Relaxed surfaces of TiNbB2 (Amm2)

Miller indices refer to the conventional cell with roughly a = 3.1 Å, b = 3.3 Å, c = 8.7 Å. A slab's termination, or an adsorbate's site, needn't be the most stable one. Unless it was free, the lattice is the bulk crystal's, which may come from another functional.

A (001) slab (4 B, 2 Nb and 2 Ti atoms), relaxed in r2SCAN with the first 4 atoms held:
8
Lattice="3.0952 0 0 0 3.286 0 0 0 21.6161" pbc="T T F"
Ti 0 0 6.242
B 1.548 1.643 6.92
B 0 1.643 7.88
Nb 1.548 0 8.652
Ti 0 1.643 10.511
B 1.548 0 11.232
B 0 0 12.184
Nb 1.548 1.643 12.938

A (001) slab with O added as an adsorbate (16 B, 8 Nb, 1 O and 8 Ti atoms), relaxed in r2SCAN with the first 16 atoms held:
33
Lattice="0 6.5719 0 -6.1903 -3.286 0 0 0 21.6161" pbc="T T F"
Nb -4.643 -1.643 6.209
Nb -4.643 1.643 6.209
Nb -1.548 1.643 6.209
Nb -1.548 4.929 6.209
B -3.095 0 6.96
B 0 0 6.96
B -3.095 3.286 6.96
B 0 3.286 6.96
B -4.643 0 7.907
B -1.548 0 7.907
B -4.643 3.286 7.907
B -1.548 3.286 7.907
Ti -3.095 -1.643 8.652
Ti -3.095 1.643 8.652
Ti 0 1.643 8.652
Ti 0 4.929 8.652
Nb -4.643 0.032 10.504
Nb -1.548 0 10.51
Nb -4.643 3.254 10.504
Nb -1.548 3.286 10.51
B -0.016 1.643 11.231
B -3.079 4.929 11.231
B -3.088 1.643 11.328
B -0.007 4.929 11.328
B -4.643 -1.643 12.107
B -1.538 1.643 12.238
B -1.557 4.929 12.238
B -4.643 1.643 12.291
Ti -6.164 -3.225 12.925
Ti -6.164 -0.061 12.925
Ti -3.121 -0.061 12.925
Ti -3.121 3.347 12.925
O -4.643 -1.643 13.597

A (001) slab with O added as an adsorbate (16 B, 8 Nb, 1 O and 8 Ti atoms), relaxed in r2SCAN with the first 16 atoms held:
33
Lattice="0 6.5719 0 -6.1903 -3.286 0 0 0 21.6161" pbc="T T F"
Nb -4.643 -1.643 6.209
Nb -4.643 1.643 6.209
Nb -1.548 1.643 6.209
Nb -1.548 4.929 6.209
B -3.095 0 6.96
B 0 0 6.96
B -3.095 3.286 6.96
B 0 3.286 6.96
B -4.643 0 7.907
B -1.548 0 7.907
B -4.643 3.286 7.907
B -1.548 3.286 7.907
Ti -3.095 -1.643 8.652
Ti -3.095 1.643 8.652
Ti 0 1.643 8.652
Ti 0 4.929 8.652
Nb -4.643 0 10.503
Nb -1.549 0 10.531
Nb -4.643 3.286 10.478
Nb -1.546 3.286 10.531
B -3.09 -1.632 11.288
B -3.09 1.632 11.288
B -0.005 1.654 11.288
B -0.005 4.918 11.288
B -4.643 -1.696 12.159
B -4.643 1.695 12.159
B -1.547 1.643 12.28
B -1.548 4.929 12.28
Ti -6.166 3.286 12.91
Ti -3.119 3.286 12.91
Ti -6.018 0 13.072
Ti -3.267 0 13.072
O -4.643 0 14.35
